Relaxed structures: amorphous Zr59Y35Ti6 oxide

A learned potential made each cell by melting and quenching, and DFT then relaxed it at 0 K.

A cell of the glass, with its volume free (O64Ti2Y12Zr21), relaxed in r2SCAN+rVV10:
99
Lattice="10.9577 0 0 0 10.9577 0 0 0 10.9577" pbc="T T T"
O 7.626 5.07 0.047
O 3.859 1.68 0.069
O 10.941 7.962 0.117
O 2.11 9.956 0.481
Zr 8.509 3.382 0.68
O 2.621 7.341 0.7
O 8.187 7.644 0.741
O 7.193 10.137 0.699
O 6.872 2.058 0.803
Y 1.035 3.442 1.191
O 5.438 7.285 1.192
O 9.994 10.692 1.332
Y 3.704 5.573 1.351
Zr 4.913 2.701 1.473
Y 3.73 8.836 1.863
O 9.966 2.979 2.06
Y 9.863 8.503 2.075
Y 7.174 6.208 2.174
O 3.134 3.393 2.269
O 4.944 10.678 2.278
O 1.162 1.547 2.481
O 7.871 4.046 2.639
Zr 6.934 10.768 2.568
O 5.381 4.728 2.706
Zr 10.227 1.064 2.833
O 9.375 6.339 2.908
O 0.874 8.335 3.122
O 0.795 4.612 3.182
O 7.938 9.079 3.235
O 8.123 1.272 3.352
O 5.389 1.888 3.361
O 3.32 6.511 3.43
Zr 9.724 4.523 3.661
O 3.168 9.622 3.808
Zr 4.296 0.263 4.221
Y 1.787 2.816 4.193
Zr 6.999 2.89 4.209
O 10.376 10.591 4.25
O 6.29 6.878 4.254
Zr 4.715 5.586 4.54
Y 1.229 6.462 4.464
Zr 1.234 9.701 4.6
O 6.088 10.308 4.634
O 10.497 2.262 4.717
O 2.313 0.79 5.012
O 8.197 4.314 5.125
Zr 7.202 8.494 5.063
O 5.463 3.803 5.322
O 2.753 4.498 5.346
O 10.462 5.357 5.426
O 0.319 8.209 5.603
O 7.265 1.871 5.996
Zr 9.832 0.792 6.096
O 4.487 1.029 6.199
O 8.373 7.408 6.349
O 2.695 9.178 6.415
O 8.346 10.155 6.422
O 4.277 6.312 6.548
O 5.886 8.643 6.636
O 0.537 10.666 6.63
Zr 8.868 5.473 6.653
O 1.66 6.471 6.807
Y 6.173 10.861 7.035
Zr 2.653 0.232 7.08
Ti 2.756 5.102 7.055
Zr 5.926 3.024 7.166
Zr 0.968 8.414 7.492
O 10.184 2.033 7.602
O 7.142 4.51 7.689
Zr 4.242 8.071 7.688
Zr 8.514 8.835 8.085
O 1.699 3.965 8.178
O 4.358 4.142 8.176
O 4.193 10.161 8.213
O 9.815 5.024 8.346
O 10.268 7.839 8.446
O 3.005 1.476 8.57
O 6.248 1.591 8.556
O 2.396 7.705 8.892
Zr 10.767 3.344 9.001
O 6.861 9.739 8.974
O 1.565 10.107 8.997
O 9.352 10.378 9.148
O 7.684 7.226 9.163
O 5.104 7.294 9.298
Y 6.102 5.394 9.404
Zr 3.158 3.257 9.664
Y 7.574 0.632 10.045
Zr 3.424 10.859 10.06
O 9.299 2.045 10.243
Y 9.497 6.43 10.209
Y 10.95 0.198 10.337
O 1.096 2.201 10.25
Ti 1.677 8.311 10.544
Zr 6.473 8.43 10.655
O 10.293 4.41 10.846
O 2.294 4.623 10.834
O 4.681 9.569 10.825
O 4.862 4.141 10.897

A cell of the glass, with its volume free (O62Ti2Y12Zr20), relaxed in r2SCAN+rVV10:
96
Lattice="10.787 0 0 0 10.787 0 0 0 10.787" pbc="T T T"
Zr 4.068 3.009 0.288
Y 7.651 5.311 0.422
O 4.835 7.147 0.443
O 3.158 4.722 0.471
O 9.534 7.944 0.668
Zr 9.569 2.091 0.825
Zr 2.731 6.904 0.762
O 1.168 0.457 0.877
O 5.686 3.922 1.068
O 8.153 3.302 1.408
Zr 10.602 9.77 1.364
O 3.377 1.687 1.725
O 0.453 3.006 1.678
O 1.047 5.755 1.693
O 1.264 8.259 1.677
O 6.779 9.403 1.759
O 7.022 6.6 2.046
O 6.141 1.133 2.07
Ti 10.394 6.881 2.061
Zr 5.534 7.887 2.199
O 9.701 0.81 2.394
O 9.291 5.573 2.48
O 3.934 9.383 2.535
Zr 6.473 3.088 2.735
Zr 1.327 1.405 2.779
O 3.563 6.738 2.849
O 9.16 9.193 2.932
Zr 7.727 10.77 3.043
Zr 4.453 0.434 3.091
O 0.803 10.228 3.382
Y 0.818 4.672 3.673
O 0.15 7.118 3.844
Y 2.188 8.41 3.806
O 7.822 2.056 3.921
O 3.092 4.076 3.88
O 6.119 4.734 3.941
O 2.786 1.111 4.219
Y 7.84 6.142 4.234
O 5.868 7.447 4.216
O 5.2 2.198 4.253
O 0.583 2.593 4.254
O 5.936 10.366 4.355
Zr 4.326 5.63 4.455
Zr 9.986 9.581 4.823
O 8.266 10.725 5.04
O 9.692 4.89 5.144
O 3.421 9.703 5.248
Y 9.529 2.632 5.341
Zr 3.498 2.699 5.37
O 1.542 5.552 5.584
O 8.885 7.893 5.643
O 0.86 8.744 5.643
Zr 5.056 8.713 5.571
Zr 6.674 1.351 5.71
O 3.755 7.131 5.723
Zr 10.755 6.719 6.019
O 10.492 0.294 6.125
O 4.171 4.419 6.288
O 7.376 3.083 6.385
O 6.889 6.065 6.453
Y 1.899 10.674 6.5
O 4.823 1.43 6.624
O 2.119 2.181 6.812
O 5.899 8.661 7.383
O 9.978 2.554 7.469
Zr 7.749 7.553 7.5
O 7.19 0.608 7.633
Y 6.004 4.432 7.592
Y 2.602 5.809 7.569
O 1.05 7.282 7.607
O 9.416 6.221 7.721
Y 9.434 0.357 8.231
Ti 1.152 2.461 8.347
O 0.945 4.336 8.336
O 3.44 10.49 8.322
O 0.881 0.519 8.498
Zr 5.309 0.614 8.507
Zr 9.416 4.272 8.511
O 4.563 6.208 8.488
O 8.944 8.98 8.489
O 7.551 4.3 9.147
Zr 4.926 7.989 9.334
O 5.103 2.364 9.407
Y 10.598 7.378 9.388
O 7.037 7.285 9.504
O 2.303 2.446 9.807
O 10.303 2.718 9.843
O 5.812 9.886 9.806
O 1.696 6.375 9.952
Zr 2.087 10.424 9.972
O 0.493 9.334 10.118
O 3.133 8.646 10.233
O 9.787 5.343 10.267
Y 7.757 9.17 10.554
O 9.069 0.186 10.709
Y 1.038 4.331 10.719

A cell of the glass, with its volume free (O64Ti2Y12Zr21), relaxed in r2SCAN+rVV10:
99
Lattice="10.6948 0 0 0 10.6948 0 0 0 10.6948" pbc="T T T"
O 2.993 5.932 0.113
O 3.763 0.702 0.188
O 8.593 10.54 0.164
O 6.77 2.317 0.301
O 0.211 1.811 0.444
O 7.688 5.051 0.442
O 0.93 4.54 0.829
Y 6.99 8.91 0.832
Y 10.358 9.446 0.945
O 2.54 8.211 1
Zr 3.026 4.125 1.133
Zr 1.184 6.589 1.246
Y 8.883 1.805 1.267
O 8.745 7.813 1.399
Zr 4.309 7.219 1.568
O 1.554 0.004 1.722
Zr 6.301 4.065 1.676
Y 5.371 0.941 1.809
O 4.776 5.353 1.819
O 4.501 2.939 2.144
O 10.07 5.914 2.157
O 4.323 9.694 2.297
O 9.723 0.124 2.544
O 6.202 7.663 2.608
Ti 2.457 9.275 2.588
O 2.337 5.565 2.716
O 0.785 8.249 2.707
O 6.919 10.209 2.697
O 7.293 2.508 2.753
O 2.075 2.621 2.972
Zr 8.466 6.587 3.219
O 9.978 2.577 3.331
O 7.147 5.033 3.32
Zr 0.733 1.059 3.47
Y 0.508 4.424 3.48
O 3.505 7.786 3.503
Zr 5.387 9.039 3.996
O 4.968 1.128 4.085
Zr 8.404 10.267 4.121
Zr 3.792 2.852 4.209
O 8.993 8.248 4.309
O 2.053 10.175 4.265
Zr 8.195 3.275 4.467
O 4.521 4.698 4.511
O 9.305 5.043 4.505
Zr 2.886 6.123 4.792
O 0.827 6.234 4.93
O 10.244 10.629 5.005
O 2.177 4.111 5.143
Y 0.45 8.475 5.096
O 8.083 1.276 5.233
O 5.282 7.35 5.247
O 6.881 9.621 5.35
O 1.302 1.648 5.555
O 6.578 3.441 5.669
O 4.325 9.721 5.88
Zr 5.98 5.374 6.009
O 2.4 7.867 6.006
Y 6.04 1.097 6.151
O 3.779 1.99 6.211
O 7.711 6.431 6.203
Zr 2.692 0.192 6.296
O 9.627 3.133 6.317
Y 9.853 5.508 6.645
Zr 10.144 1.217 6.688
O 3.972 5.985 6.733
Ti 4.141 7.926 6.659
Zr 2.057 3.354 7.019
O 1.038 9.976 7.044
O 10.216 7.714 7.224
Y 7.674 8.44 7.24
O 8.884 10.69 7.755
O 0.92 4.764 7.851
O 6.287 10.296 7.944
O 6.257 5.075 8.03
O 5.498 7.914 7.956
O 3.589 3.834 8.14
O 0.92 1.936 8.176
O 3.455 0.278 8.334
O 6.472 2.207 8.264
Zr 1.047 8.459 8.412
O 3.075 8.145 8.507
O 9.069 5.078 8.91
Y 4.342 5.822 8.976
Zr 7.628 0.685 9.221
Zr 4.751 9.521 9.157
Y 4.488 2.253 9.318
Zr 7.267 3.879 9.334
O 8.84 2.458 9.54
O 7.933 7.94 9.471
Y 0.16 3.557 9.63
O 0.817 9.895 9.781
O 0.162 7.34 10.241
O 2.512 2.876 10.303
O 5.238 4.155 10.297
Zr 8.93 6.545 10.344
Zr 1.832 0.884 10.409
O 6.041 10.535 10.398
O 5.171 7.942 10.592

A cell of the glass, with its volume free (O62Ti2Y12Zr20), relaxed in r2SCAN+rVV10:
96
Lattice="10.9225 0 0 0 10.9225 0 0 0 10.9225" pbc="T T T"
Zr 0.324 10.658 0.145
O 1.553 2.931 0.196
Zr 8.536 6.877 0.227
O 9.385 1.358 0.367
O 0.843 8.852 0.857
Zr 4.008 0.441 0.96
Zr 7.429 1.547 1.016
O 1.933 5.726 0.997
O 4.803 7.122 1.042
O 10.338 6.586 1.081
Zr 3.082 3.929 1.235
Y 6.314 4.814 1.166
Y 6.151 8.793 1.469
O 5.96 0.34 1.647
Y 2.696 7.801 1.615
O 7.376 6.66 1.803
O 10.411 3.653 1.938
O 3.181 1.917 2.022
O 0.398 0.283 2.092
O 7.511 3.178 2.26
O 3.65 9.725 2.261
O 4.529 4.716 2.534
Zr 0.375 5.555 2.512
O 8.621 9.264 2.616
Y 0.955 2.13 3.112
O 1.972 4.221 3.079
Y 10.872 9.285 3.11
O 1.026 7.316 3.302
O 5.919 8.922 3.619
Zr 8.682 3.701 3.761
O 9.93 5.38 4.019
Ti 7.635 9.183 4.118
O 3.523 7.344 4.184
Zr 3.611 5.242 4.336
Zr 3.967 9.444 4.329
O 10.051 2.418 4.354
O 1.94 9.508 4.776
O 10.314 10.387 4.881
O 7.427 2.547 5.003
O 4.229 3.392 5.004
O 7.533 5.016 4.96
O 4.297 0.418 5.141
O 7.353 10.688 5.081
O 1.586 1.445 5.174
O 7.854 7.83 5.257
O 1.922 5.238 5.588
Y 8.968 1.066 5.677
Zr 9.084 6.193 5.703
O 5.047 5.644 5.841
Y 1.652 7.458 5.821
Zr 6.12 3.797 5.939
Zr 3.278 1.992 6.097
O 10.433 7.636 6.113
O 4.872 9.133 6.176
Zr 0.975 10.639 6.264
Zr 5.905 0.052 6.529
Y 6.093 7.392 6.703
O 5.194 2.055 6.929
O 9.865 4.743 7.005
O 10.153 0.121 7.351
Zr 0.976 4.672 7.408
O 1.548 9.082 7.438
O 7.6 1.111 7.508
O 7.997 6.554 7.455
O 2.52 0.602 7.635
O 2.391 3.181 7.714
O 7.301 9.351 7.765
O 6.733 4.041 7.874
O 1.569 6.423 7.94
Y 9.405 8.578 7.925
O 5.169 10.806 8.407
O 5.142 7.98 8.631
Zr 8.394 4.911 8.734
Y 3.309 9.503 8.793
Zr 9.101 0.858 9.005
Y 5.994 2.1 8.983
O 9.021 2.899 9.064
O 9.682 6.964 9.341
Zr 2.227 1.883 9.35
O 0.367 4.534 9.405
Ti 6.4 9.639 9.413
O 0.243 1.431 9.551
O 9.876 9.93 9.742
O 7.242 0.41 10.026
O 6.77 5.969 10.059
Y 0.844 6.65 10.093
Zr 4.67 6.605 10.087
O 4.063 1.806 10.226
O 2.868 7.675 10.157
O 2.308 10.862 10.443
O 7.443 8.621 10.592
O 4.273 4.693 10.651
O 4.93 9.701 10.674
Zr 10.374 3.253 10.782
O 8.845 4.771 10.778
O 6.53 2.904 10.903

A cell of the glass, with its volume free (O62Ti2Y12Zr20), relaxed in r2SCAN+rVV10:
96
Lattice="10.5824 0 0 0 10.5824 0 0 0 10.5824" pbc="T T T"
O 7.072 2.445 0.135
O 1.823 8.476 0.344
O 4.424 8.221 0.368
O 9.745 7.61 0.456
Zr 10.542 9.546 0.586
O 6.096 5.626 0.745
Zr 8.953 1.854 0.974
Y 1.734 2.077 1.055
O 4.119 3.431 1.198
O 6.826 0.202 1.411
Zr 5.336 1.814 1.391
Zr 10.026 5.678 1.448
Y 6.288 7.797 1.492
O 3.536 0.665 1.561
O 1.401 4.188 1.638
O 0.094 0.825 1.769
O 9.059 3.781 1.76
O 3.396 5.927 1.759
Zr 2.767 7.879 2.062
O 0.977 6.798 2.347
O 8.382 6.56 2.402
Zr 5.128 4.856 2.52
O 9.751 9.329 2.561
O 6.329 3.307 2.872
O 4.431 8.873 2.912
O 8.569 1.354 3.014
Ti 7.143 0.18 3.234
O 7.034 8.922 3.265
O 1.794 9.401 3.321
O 5.456 0.944 3.435
Zr 1.868 5.132 3.353
O 5.669 6.545 3.422
Zr 3.363 0.131 3.584
O 1.783 1.551 3.565
Zr 8.953 7.917 3.706
Zr 10.502 0.459 3.827
Y 8.563 3.588 3.843
O 10.315 5.153 3.754
O 3.777 4.225 3.99
O 2.827 6.838 4.275
Zr 5.418 8.147 4.649
O 8.837 9.972 4.84
O 10.072 2.222 4.946
Y 5.314 2.659 5.211
O 7.501 7.522 5.201
O 10.334 7.549 5.184
O 3.671 1.186 5.319
O 7.424 2.246 5.313
O 3.761 9.276 5.311
O 1.535 4.479 5.386
Y 1.751 8.481 5.533
Y 1.748 2.275 5.788
O 5.866 4.685 5.843
O 6.187 9.865 5.778
O 0.901 10.563 5.784
O 8.733 4.732 5.949
Zr 10.572 5.701 5.884
Y 3.632 5.47 6.025
Ti 7.881 9.54 6.349
Zr 7.122 5.994 6.5
O 5.188 7.122 6.537
Zr 8.751 2.298 6.774
O 3.542 3.438 6.798
O 1.761 6.625 6.823
Zr 4.28 10.445 6.917
O 5.465 1.522 7.34
O 8.373 0.385 7.504
O 0.174 2.369 7.496
O 7.975 8.208 7.56
O 2.856 0.958 7.946
O 10.134 6.14 7.948
O 2.409 9.006 7.948
Y 0.653 0.142 8.121
O 8.252 3.391 8.387
Zr 4.119 2.575 8.523
O 7.036 6.005 8.529
O 5.159 9.547 8.529
Zr 1.434 7.282 8.753
Y 5.283 7.409 8.941
O 10.452 8.714 8.895
Y 10.503 4.031 9.022
O 3.343 6.361 9.068
O 5.045 4.203 9.292
Zr 8.793 7.298 9.274
Y 6.941 0.052 9.498
O 2.386 3.243 9.617
Zr 7.024 4.366 9.912
O 4.915 1.169 10.03
O 1.09 5.683 10.13
O 7.136 8.339 10.092
Y 3.388 10 10.06
O 1.364 0.285 10.173
O 8.889 5.342 10.224
O 9.026 0.098 10.322
O 10.405 2.564 10.468
Zr 3.02 4.932 10.514
